Relaxed structures from a DFT study of these cases:
- C on O's site with added F near the interface of amorphous Al2O3 on amorphous InGaZnO4
- C on O's site near the interface of amorphous Al2O3 on amorphous InGaZnO4

They can include metastable forms and reference structures, such as a clean host or a free molecule. Learned potentials proposed many of the starting structures, and made any amorphous part.

A periodic cell (Al52CFGa20In20O157Zn20, charge +3), relaxed in r2SCAN:
271
Lattice="11 0 0 0 11 0 0 0 25.6374" pbc="T T T"
O 7.549 9.478 0.24
O 0.26 9.918 0.242
Ga 8.291 3.736 0.306
In 2.572 3.944 0.511
Zn 6.951 0.257 0.696
Zn 3.554 0.54 0.692
O 5.681 7.188 0.664
In 9.393 9.088 1.03
Ga 5.691 5.303 1.061
O 8.966 5.308 1.091
In 3.566 7.497 1.096
O 5.855 3.239 1.18
In 10.934 6.142 1.151
O 1.386 7.719 1.154
O 3.839 5.369 1.371
O 9.085 2.643 1.607
Zn 10.983 2.906 1.637
O 3.108 2.187 1.694
O 3.299 9.887 1.711
O 0.423 0.98 1.751
Zn 1.431 9.643 1.827
O 0.922 4.483 2.193
O 5.811 0.288 2.402
O 8.752 10.622 2.435
O 9.617 7.542 2.521
Ga 5.751 2.126 2.563
O 6.393 5.579 2.859
Zn 8.435 5.815 2.922
Ga 10.323 0.332 3.044
O 4.288 7.729 3.103
Ga 2.841 2.024 3.475
Zn 8.831 2.906 3.482
O 0.341 9.739 3.471
In 4.239 9.908 3.563
O 7.127 2.143 3.824
O 1.03 6.735 3.757
O 4.588 2.714 3.914
Zn 4.959 4.725 3.912
Ga 1.314 4.894 3.971
Ga 10.687 7.984 3.955
In 7.342 10.92 4.093
O 9.387 4.558 4.244
Zn 2.858 7.141 4.261
In 6.035 7.346 4.269
O 1.643 3.034 4.381
O 2.918 0.458 4.467
O 10.086 1.482 4.468
O 3.198 5.217 4.574
O 5.979 9.412 4.558
O 7.938 6.92 4.968
Zn 1.486 10.109 5
O 2.933 8.86 5.138
Ga 5.832 2.474 5.43
O 8.731 10.046 5.432
O 6.194 4.301 5.509
Zn 0.118 2.947 5.62
O 10.671 8.174 5.767
O 6.64 0.922 5.931
O 0.841 4.894 5.93
In 8.305 5.026 5.923
O 5.08 6.868 6.131
In 2.795 4.052 6.335
In 9.755 0.523 6.41
In 8.659 8.241 6.548
Zn 2.862 0.905 6.595
O 4.246 2.397 6.586
Zn 0.305 6.559 6.688
O 0.791 10.76 6.696
In 3.884 8.331 6.917
O 9.799 2.592 7.047
O 1.615 2.458 7.139
Zn 5.724 5.407 7.27
O 9.418 6.326 7.341
O 4.136 10.475 7.342
O 1.753 7.693 7.593
In 6.399 10.779 7.604
O 7.46 4.436 7.779
O 7.028 8.775 7.768
Ga 0.824 9.306 7.83
O 4.002 4.589 7.992
O 8.468 0.399 8.102
Ga 4.492 2.604 8.463
In 8.118 2.554 8.471
O 6.135 1.776 8.615
O 10.154 9.09 8.617
In 0.307 2.994 8.698
Zn 8.613 5.529 8.97
O 4.154 8.319 9.032
Ga 3.89 10.254 9.227
O 5.903 6.063 9.339
O 1.967 9.759 9.327
O 3.388 1.234 9.393
O 9.535 3.851 9.584
Zn 2.245 7.652 9.563
In 6.268 8.09 9.606
O 10.947 1.208 9.723
Ga 4.352 5.218 9.773
O 5.732 10.28 9.819
In 9.371 10.919 9.927
O 1.753 3.878 9.977
O 8.387 7.112 10.134
Ga 10.055 7.945 10.103
Zn 1.584 0.4 10.175
O 4.57 3.425 10.212
O 0.534 6.919 10.355
Zn 6.224 1.126 10.505
O 8.131 1.559 10.526
Ga 2.951 2.703 10.824
O 3.224 6.353 10.757
O 9.836 9.41 11.285
In 1.215 5.288 11.529
In 9.277 2.948 11.576
O 2.11 1.36 11.768
Zn 7.789 6.454 11.899
O 3.425 9.323 11.874
Ga 4.086 7.496 11.995
O 5.934 7.667 12.005
O 5.385 1.263 12.168
O 0.032 3.688 12.281
O 3.255 4.202 12.3
O 8.162 4.652 12.309
Zn 4.715 10.542 12.65
O 9.944 1.214 12.817
Ga 0.757 1.176 13.01
C 4.008 3.599 13.133
Ga 9.821 8.981 13.09
O 8.311 7.843 13.194
O 5.241 3.972 13.264
O 0.493 8.159 13.36
Ga 2.204 9.061 13.354
O 3.187 7.315 13.525
Ga 5.937 2.189 13.614
O 0.916 5.534 13.621
Ga 6.624 8.356 13.751
O 7.688 2.504 13.897
O 1.219 10.626 13.887
Al 8.081 4.245 14.001
O 6.183 10.132 13.992
F 3.631 0.362 14.064
Al 0.237 3.988 14.088
Zn 3.156 2.196 14.207
O 1.189 2.463 14.286
Al 0.634 6.907 14.64
O 9.461 9.97 14.566
In 9.165 1.074 14.799
O 9.604 3.952 14.798
O 7.385 5.558 14.955
O 2.933 9.148 15.13
O 5.713 7.61 15.234
O 5.408 1.623 15.353
Al 3.547 7.457 15.375
O 4.07 5.707 15.497
O 10.123 7.186 15.509
Al 1.824 10.406 15.636
Al 6.088 10.95 15.595
Al 5.765 5.758 15.834
O 1.89 6.752 15.819
O 3.097 3.322 15.921
O 0.736 4.226 16.028
Al 9.8 8.949 15.988
Al 2.482 5.043 16.125
Al 8.545 6.507 16.081
O 7.731 0.312 16.179
Al 1.291 2.473 16.196
O 2.175 0.969 16.294
O 10.483 1.908 16.302
O 8.162 8.287 16.331
O 0.382 9.652 16.422
Al 4.654 2.782 16.553
Al 9.796 3.574 16.665
O 5.787 4.12 16.717
O 5.457 9.791 16.754
Al 6.486 8.28 16.92
O 8.907 5.119 17.135
O 8.076 2.773 17.191
O 6.717 6.42 17.306
O 3.937 7.679 17.32
Al 7.303 4.293 17.609
O 2.679 10.164 17.729
Al 7.861 1.123 17.772
O 2.515 5.178 17.899
Al 4.153 9.325 17.87
O 4.267 1.895 17.978
O 1.481 2.553 18.089
Al 0.936 9.567 18.139
Al 2.587 1.005 18.202
Al 2.72 6.865 18.361
O 10.283 3.489 18.488
O 1.352 7.924 18.582
O 6.459 0.526 18.658
O 9.306 0.803 18.741
Al 1.155 4.305 18.705
O 6.724 8.52 18.691
O 10.184 9.084 18.66
Al 10.848 1.797 18.808
O 0.841 0.217 18.878
O 0.092 5.719 18.906
Al 7.194 6.806 19.131
O 7.468 4.71 19.311
Al 9.434 5.03 19.259
O 8.925 6.812 19.316
Al 10.682 7.421 19.31
Al 5.091 1.484 19.533
O 4.537 9.341 19.646
Al 9.46 10.304 19.701
Al 6.361 9.961 19.819
O 3.301 0.863 19.938
O 3.445 6.734 19.973
O 5.938 6.373 20.31
O 1.88 4.23 20.382
O 0.427 1.926 20.527
O 5.974 2.79 20.469
O 7.968 10.189 20.535
Al 0.968 0.191 20.777
Al 6.141 4.614 20.791
Al 4.837 7.749 20.753
O 5.553 0.335 20.91
O 2.028 9.734 20.861
O 9.768 4.684 20.971
O 0.084 7.447 21.037
Al 3.729 10.422 20.996
Al 2.949 5.474 21.095
O 10.413 10.412 21.134
Al 1.311 3.002 21.538
O 6.207 8.753 21.455
O 4.38 4.57 21.654
Al 6.593 1.649 21.841
Al 1.641 8.16 21.793
Al 0.055 5.768 21.858
O 3.615 8.279 22.014
O 1.831 6.288 22.189
Al 7.58 9.608 22.161
O 8.253 2.341 22.265
O 7.175 4.861 22.299
Al 8.851 4.189 22.415
O 2.699 2.453 22.539
O 1.009 0.46 22.58
O 0.457 4.001 22.671
O 3.863 10.925 22.794
Al 4.146 3.374 22.943
Al 10.594 10.24 22.912
O 6.986 0.101 23.032
O 9.05 9.073 23.019
O 9.77 5.92 23.121
O 5.604 2.389 23.151
Al 2.478 0.853 23.346
O 0.756 8.85 23.293
O 5.01 6.449 23.604
Al 4.138 7.926 23.645
Al 6.564 5.765 23.707
Al 9.267 7.452 23.776
Al 5.349 10.837 23.77
Al 8.695 1.712 23.881
O 9.995 0.536 24.216
O 9.315 3.529 24.219
O 7.569 7.161 24.21
O 5.358 9.129 24.26
Al 0.095 3.95 24.355
O 4.06 3.481 24.714
O 2.834 8.074 24.8
O 2.15 0.534 25.005
Al 5.715 2.649 25.032
Al 1.042 8.394 25.022
O 6.684 4.607 25.093
O 7.499 1.955 25.197
O 1.004 5.162 25.232
O 10.264 7.658 25.241
Al 6.544 8.219 25.209
O 5.202 0.812 25.268
O 0.604 2.592 25.362
Al 0.44 0.756 25.511

A periodic cell (Al52CFGa20In20O157Zn20, charge +2, net moment 1 μB), relaxed in r2SCAN:
271
Lattice="11 0 0 0 11 0 0 0 25.6374" pbc="T T T"
O 7.58 9.491 0.236
Ga 8.286 3.768 0.332
O 0.288 9.933 0.268
In 2.576 3.959 0.5
Zn 6.972 0.274 0.671
Zn 3.568 0.53 0.683
O 5.695 7.195 0.67
Ga 5.698 5.31 1.085
O 8.964 5.337 1.125
In 3.565 7.502 1.098
In 9.415 9.092 1.074
O 5.886 3.235 1.187
In 10.94 6.158 1.186
O 1.386 7.725 1.158
O 3.845 5.377 1.349
O 3.121 2.212 1.626
O 9.077 2.657 1.607
O 3.358 9.798 1.581
Zn 10.975 2.916 1.652
O 0.438 1 1.768
Zn 1.481 9.64 1.866
O 0.927 4.487 2.204
O 5.846 0.283 2.346
O 8.812 10.62 2.462
Ga 5.787 2.11 2.573
O 9.663 7.559 2.577
O 6.39 5.548 2.879
Zn 8.457 5.831 2.983
Ga 10.388 0.307 3.089
O 4.259 7.688 3.12
Ga 2.834 2.008 3.404
Zn 8.819 2.862 3.493
O 0.424 9.746 3.535
In 4.301 9.867 3.464
O 1.058 6.74 3.79
O 7.132 2.08 3.868
O 4.58 2.675 3.897
Zn 4.961 4.68 3.94
Ga 1.337 4.889 3.979
Ga 10.744 8.015 4.022
O 2.936 0.345 4.109
In 7.375 10.886 4.11
O 9.378 4.509 4.261
In 6.014 7.295 4.294
O 1.669 2.999 4.383
Zn 2.87 7.149 4.357
O 6.039 9.35 4.443
O 10.099 1.463 4.496
O 3.204 5.197 4.598
O 7.926 6.853 4.985
Zn 1.655 10.24 5.045
O 2.998 8.87 5.221
O 8.768 10.005 5.438
Ga 5.73 2.369 5.463
O 6.147 4.199 5.534
Zn 0.067 2.943 5.602
O 10.68 8.14 5.849
O 6.485 0.784 5.929
O 0.822 4.844 5.901
In 8.286 4.952 5.944
O 5.069 6.847 6.172
In 2.766 3.928 6.293
In 9.77 0.482 6.447
O 4.151 2.277 6.628
In 8.627 8.204 6.575
Zn 0.271 6.471 6.719
O 0.85 10.727 6.764
In 3.858 8.283 7.024
O 9.725 2.57 7.051
O 1.496 2.457 7.175
Zn 5.703 5.354 7.24
Zn 2.676 0.833 7.295
O 9.382 6.266 7.364
O 1.748 7.567 7.639
O 4.048 10.351 7.686
In 6.262 10.717 7.672
O 7.402 4.392 7.795
O 6.96 8.722 7.788
Ga 0.792 9.173 7.788
O 3.988 4.523 7.984
O 8.389 0.359 8.082
In 8.056 2.507 8.467
Ga 4.479 2.611 8.484
O 10.1 9.042 8.574
O 6.07 1.716 8.665
In 0.218 2.976 8.729
Zn 8.537 5.499 8.989
O 4.112 8.062 9.166
O 3.189 1.359 9.307
O 5.93 5.971 9.427
O 1.868 9.633 9.374
O 9.471 3.835 9.615
Zn 2.212 7.515 9.638
Ga 3.828 9.892 9.646
O 10.932 1.163 9.743
Ga 4.33 5.182 9.73
In 6.288 8.009 9.663
In 9.331 10.889 9.887
O 1.672 3.884 10.017
O 5.713 10.156 9.962
Ga 10.023 7.944 10.085
Zn 1.539 0.281 10.241
O 8.371 7.095 10.156
O 4.51 3.419 10.287
O 0.482 6.888 10.354
Zn 6.225 1.035 10.53
O 8.107 1.535 10.518
Ga 2.876 2.653 10.727
O 3.191 6.107 10.905
O 9.86 9.41 11.272
In 1.08 5.264 11.498
In 9.197 2.947 11.582
O 3.36 9.672 11.667
O 2.032 1.41 11.766
Zn 7.785 6.473 11.932
O 5.963 7.61 12.068
O 5.421 1.287 12.184
O 10.934 3.72 12.335
O 8.156 4.671 12.335
Ga 4.337 6.712 12.266
Zn 4.757 10.558 12.636
O 9.868 1.23 12.827
O 3.498 3.725 12.814
O 5.244 5.093 12.837
Ga 0.679 1.2 12.98
C 4.736 3.96 13.066
Ga 9.867 9.003 13.074
O 8.352 7.87 13.221
Ga 2.301 9.148 13.182
O 0.574 8.2 13.288
O 3.302 7.488 13.473
Ga 5.864 2.322 13.593
O 1.007 5.537 13.607
Ga 6.645 8.383 13.738
O 1.216 10.657 13.82
O 7.638 2.566 13.935
F 3.627 0.531 13.976
Al 8.081 4.281 14.022
O 6.185 10.151 13.99
Zn 3.037 2.289 14.113
Al 0.22 4.041 14.118
O 1.108 2.476 14.28
Al 0.707 6.965 14.564
O 9.491 9.987 14.564
In 9.126 1.09 14.793
O 9.595 4.034 14.846
O 7.399 5.601 14.98
O 2.979 9.248 15.045
O 5.414 1.643 15.347
O 5.759 7.66 15.256
O 4.094 5.782 15.435
O 10.187 7.211 15.441
Al 3.576 7.559 15.359
Al 1.814 10.451 15.544
Al 6.092 10.988 15.578
O 3.148 3.363 15.784
O 1.932 6.819 15.77
Al 5.776 5.829 15.857
O 0.783 4.267 15.996
Al 8.63 6.519 16.021
Al 9.846 8.962 15.971
Al 2.509 5.091 16.062
O 7.733 0.343 16.188
Al 1.254 2.494 16.178
O 2.147 0.996 16.273
O 10.45 1.952 16.304
O 8.228 8.268 16.357
O 0.424 9.672 16.395
Al 4.664 2.804 16.51
Al 9.738 3.592 16.692
O 5.773 4.167 16.696
O 5.495 9.822 16.755
Al 6.54 8.312 16.925
O 8.046 2.833 17.212
O 8.909 5.175 17.153
O 3.936 7.733 17.292
O 6.676 6.445 17.357
Al 7.277 4.377 17.615
O 2.715 10.212 17.737
Al 7.857 1.17 17.775
O 2.536 5.214 17.845
Al 4.183 9.368 17.864
O 4.26 1.955 17.958
O 1.487 2.596 18.056
Al 0.972 9.608 18.113
Al 2.594 1.041 18.178
Al 2.737 6.9 18.335
O 10.286 3.525 18.482
O 1.37 7.96 18.558
O 10.208 9.125 18.64
O 6.455 0.569 18.651
O 9.31 0.843 18.735
Al 1.173 4.349 18.671
O 6.759 8.567 18.694
Al 10.856 1.834 18.802
O 0.852 0.257 18.859
O 0.104 5.759 18.878
Al 7.209 6.85 19.149
O 7.479 4.755 19.323
Al 9.445 5.074 19.259
O 8.943 6.856 19.337
Al 10.703 7.462 19.301
Al 5.094 1.534 19.518
O 4.553 9.372 19.641
Al 9.473 10.336 19.689
Al 6.371 10.002 19.822
O 3.309 0.912 19.919
O 3.461 6.76 19.946
O 5.952 6.415 20.325
O 1.889 4.264 20.355
O 0.443 1.96 20.512
O 5.99 2.826 20.459
O 7.981 10.235 20.53
Al 0.983 0.222 20.765
Al 6.154 4.65 20.799
Al 4.845 7.784 20.755
O 5.553 0.376 20.895
O 2.051 9.768 20.853
O 9.789 4.716 20.965
O 0.113 7.482 21.024
Al 3.745 10.477 20.978
Al 2.961 5.505 21.076
O 10.43 10.437 21.12
O 6.217 8.795 21.444
Al 1.322 3.041 21.527
O 4.387 4.597 21.634
Al 6.605 1.678 21.842
Al 1.661 8.195 21.8
Al 0.068 5.805 21.859
O 3.622 8.284 22.016
O 1.844 6.308 22.177
Al 7.593 9.639 22.155
O 8.273 2.364 22.263
O 7.191 4.888 22.301
Al 8.869 4.223 22.416
O 2.712 2.487 22.523
O 1.022 0.494 22.561
O 0.465 4.027 22.671
O 3.869 10.95 22.778
Al 4.16 3.409 22.937
Al 10.608 10.271 22.908
O 6.976 0.119 23.015
O 9.062 9.099 23.005
O 5.622 2.434 23.137
O 9.775 5.963 23.107
Al 2.487 0.886 23.339
O 0.766 8.882 23.294
O 5.02 6.449 23.587
Al 6.578 5.781 23.72
Al 4.142 7.92 23.65
Al 9.272 7.486 23.786
Al 5.35 10.837 23.763
Al 8.726 1.754 23.887
O 10.012 0.556 24.209
O 9.321 3.567 24.218
O 7.574 7.185 24.21
O 5.361 9.131 24.26
Al 0.103 3.963 24.362
O 4.074 3.507 24.701
O 2.823 8.044 24.779
O 2.156 0.556 24.991
Al 5.723 2.663 25.03
Al 1.046 8.411 25.035
O 6.696 4.624 25.102
O 5.206 0.831 25.238
O 7.511 1.97 25.182
O 0.997 5.178 25.242
O 10.266 7.682 25.248
Al 6.556 8.239 25.226
O 0.593 2.601 25.366
Al 0.457 0.764 25.533

A periodic cell (Al52CFGa20In20O157Zn20, charge +2, net moment 1 μB), relaxed in r2SCAN:
271
Lattice="11 0 0 0 11 0 0 0 25.6374" pbc="T T T"
O 7.556 9.49 0.219
O 0.265 9.924 0.234
Ga 8.285 3.756 0.318
In 2.562 3.948 0.521
O 5.671 7.189 0.646
Zn 6.991 0.273 0.729
Zn 3.568 0.537 0.709
In 9.394 9.094 1.031
Ga 5.682 5.305 1.067
O 8.956 5.328 1.093
In 3.558 7.506 1.104
O 5.853 3.244 1.177
In 10.931 6.149 1.176
O 1.38 7.726 1.153
O 3.83 5.378 1.355
O 9.084 2.655 1.599
O 0.415 0.981 1.748
O 3.109 2.19 1.689
Zn 10.98 2.907 1.65
O 3.292 9.878 1.706
Zn 1.422 9.644 1.839
O 0.928 4.483 2.179
O 5.794 0.296 2.384
O 8.727 10.653 2.389
O 9.607 7.559 2.518
Ga 5.733 2.133 2.564
O 6.378 5.575 2.849
Zn 8.424 5.829 2.941
Ga 10.302 0.332 3.036
O 4.27 7.718 3.102
Ga 2.828 2.031 3.472
Zn 8.817 2.913 3.482
O 0.315 9.742 3.467
In 4.213 9.898 3.576
O 0.995 6.722 3.73
O 7.116 2.144 3.809
O 4.57 2.716 3.913
Zn 4.94 4.733 3.929
Ga 1.279 4.883 3.979
Ga 10.668 7.985 3.97
In 7.322 10.926 4.078
O 9.399 4.564 4.225
Zn 2.829 7.124 4.247
O 1.598 3.022 4.345
In 6.031 7.341 4.259
O 10.056 1.483 4.448
O 2.903 0.459 4.453
O 5.971 9.405 4.531
O 3.165 5.204 4.574
O 7.942 6.894 4.939
Zn 1.464 10.131 5.003
O 2.886 8.847 5.115
Ga 5.807 2.483 5.438
O 8.716 10.031 5.393
O 6.193 4.301 5.48
Zn 0.116 2.914 5.613
O 10.656 8.156 5.783
O 6.604 0.917 5.907
O 0.814 4.886 5.931
In 8.321 4.995 5.929
O 5.058 6.86 6.1
In 9.712 0.53 6.389
In 2.768 4.08 6.377
In 8.632 8.223 6.531
Zn 2.864 0.925 6.578
O 4.225 2.431 6.599
Zn 0.265 6.531 6.729
O 0.729 10.754 6.683
In 3.835 8.293 6.901
O 9.735 2.64 7.003
O 1.577 2.451 7.121
Zn 5.715 5.415 7.242
O 4.117 10.452 7.253
O 9.38 6.314 7.365
O 1.722 7.658 7.598
In 6.381 10.757 7.57
O 7.407 4.44 7.762
O 7.025 8.754 7.76
Ga 0.781 9.275 7.792
O 4.005 4.638 8.002
O 8.441 0.407 8.077
Ga 4.47 2.621 8.492
In 8.074 2.557 8.464
O 6.108 1.784 8.606
In 0.216 3.087 8.643
O 10.137 9.072 8.65
Zn 8.489 5.557 8.995
O 4.124 8.315 9.017
Ga 3.858 10.249 9.125
O 1.938 9.801 9.246
O 3.388 1.209 9.339
O 5.95 6.096 9.355
O 9.429 3.869 9.587
Zn 2.22 7.671 9.578
In 6.274 8.128 9.637
O 10.856 1.308 9.72
O 5.703 10.275 9.716
Ga 4.383 5.279 9.781
Zn 1.544 0.553 9.885
O 1.663 3.931 9.893
In 9.368 10.892 9.892
O 4.514 3.468 10.219
O 8.406 7.091 10.241
Ga 10.068 7.937 10.152
O 0.562 6.945 10.44
Zn 6.244 1.038 10.461
O 8.117 1.507 10.538
O 3.253 6.397 10.777
Ga 2.858 2.883 10.885
O 9.832 9.419 11.318
In 9.258 2.917 11.546
In 1.259 5.285 11.586
O 2.091 1.308 11.668
O 3.202 9.38 11.846
Zn 7.931 6.434 12.033
Ga 4.059 7.628 11.968
O 5.875 7.92 12.034
O 5.315 1.209 12.062
Zn 3.715 0.185 12.169
O 10.977 3.683 12.277
O 2.906 4.037 12.348
O 8.1 4.577 12.392
C 5.096 4.812 12.537
O 9.965 1.2 12.863
Ga 0.782 1.2 13.014
Ga 9.776 9.029 13.117
O 8.246 7.914 13.27
O 5.4 4.102 13.381
O 0.454 8.226 13.448
Ga 2.159 9.047 13.396
O 3.176 7.353 13.514
Ga 5.981 1.274 13.728
O 0.722 5.569 13.659
Ga 6.548 8.564 13.733
F 3.698 1.227 13.906
O 7.53 2.294 13.932
Zn 3.007 3.06 13.917
O 1.393 10.72 13.918
Al 0.102 3.991 14.071
Al 7.923 4.05 14.052
O 6.364 10.391 14.219
O 1.115 2.509 14.301
O 9.488 9.999 14.618
Al 0.589 6.942 14.681
O 9.494 3.789 14.828
In 9.197 1.094 14.854
O 7.364 5.499 14.971
O 3.042 9.238 15.12
O 5.709 7.671 15.222
Al 3.582 7.51 15.354
O 4.067 5.748 15.473
O 5.51 1.492 15.581
O 10.113 7.215 15.579
Al 1.892 10.447 15.685
O 3.129 3.389 15.818
Al 5.755 5.761 15.838
O 1.903 6.809 15.799
O 0.708 4.247 16.045
Al 6.27 10.945 15.951
Al 2.465 5.101 16.124
Al 8.535 6.508 16.052
Al 9.786 8.987 16.056
Al 1.296 2.483 16.179
O 7.943 0.249 16.395
O 2.202 1.009 16.353
O 10.51 1.904 16.404
O 8.144 8.277 16.367
O 0.421 9.664 16.419
Al 4.649 2.74 16.521
Al 9.793 3.575 16.703
O 5.765 4.112 16.697
O 5.481 9.731 16.874
Al 6.481 8.227 16.97
O 8.903 5.137 17.134
O 8.075 2.803 17.245
O 6.679 6.396 17.324
O 3.93 7.67 17.338
Al 7.278 4.33 17.602
O 2.692 10.173 17.731
Al 7.922 1.186 17.897
O 2.514 5.198 17.891
Al 4.136 9.3 17.92
O 4.239 1.978 18.018
O 1.501 2.596 18.099
Al 0.947 9.591 18.138
Al 2.595 1.04 18.215
Al 2.714 6.874 18.382
O 10.292 3.517 18.516
O 6.449 0.548 18.641
O 1.355 7.949 18.596
O 10.178 9.113 18.64
Al 1.155 4.326 18.706
O 6.733 8.483 18.743
Al 10.881 1.824 18.808
O 0.857 0.235 18.884
O 9.332 0.869 18.876
O 0.099 5.747 18.901
Al 7.2 6.782 19.177
O 7.46 4.743 19.313
Al 9.444 5.047 19.264
O 8.934 6.825 19.338
Al 10.683 7.441 19.312
Al 5.087 1.505 19.54
O 4.538 9.335 19.676
Al 9.474 10.316 19.728
Al 6.363 9.947 19.838
O 3.313 0.863 19.947
O 3.447 6.741 19.988
O 1.876 4.256 20.388
O 5.933 6.371 20.35
O 0.457 1.938 20.534
O 5.991 2.795 20.477
O 7.973 10.188 20.541
Al 0.98 0.204 20.789
Al 6.135 4.613 20.813
Al 4.843 7.75 20.785
O 5.566 0.342 20.904
O 2.035 9.744 20.868
O 9.772 4.696 20.974
O 0.091 7.462 21.037
Al 3.736 10.429 21.013
Al 2.951 5.485 21.112
O 10.433 10.405 21.149
Al 1.319 3.023 21.547
O 6.211 8.761 21.474
O 4.375 4.563 21.655
Al 1.644 8.175 21.805
Al 6.601 1.651 21.854
Al 0.056 5.782 21.865
O 3.613 8.294 22.028
O 1.832 6.302 22.201
Al 7.585 9.616 22.175
O 8.262 2.346 22.272
O 7.179 4.862 22.307
Al 8.858 4.201 22.423
O 2.701 2.463 22.543
O 1.019 0.466 22.591
O 0.459 4.018 22.677
O 3.873 10.941 22.799
Al 10.604 10.249 22.93
O 6.982 0.106 23.033
Al 4.148 3.378 22.955
O 9.056 9.083 23.025
O 9.762 5.936 23.115
O 5.608 2.399 23.152
O 0.76 8.857 23.299
Al 2.486 0.865 23.359
O 5.009 6.451 23.567
Al 6.563 5.772 23.712
Al 4.137 7.926 23.657
Al 9.264 7.462 23.785
Al 5.354 10.841 23.787
Al 8.709 1.735 23.894
O 10.001 0.548 24.217
O 9.319 3.546 24.22
O 7.562 7.173 24.205
O 5.354 9.131 24.264
Al 0.098 3.961 24.366
O 4.058 3.485 24.718
O 2.83 8.069 24.8
O 2.161 0.543 25.015
Al 5.716 2.65 25.04
Al 1.04 8.394 25.03
O 6.682 4.615 25.091
O 7.503 1.965 25.196
O 0.996 5.18 25.233
O 10.263 7.663 25.241
Al 6.545 8.23 25.215
O 5.207 0.82 25.27
O 0.608 2.599 25.361
Al 0.45 0.762 25.52
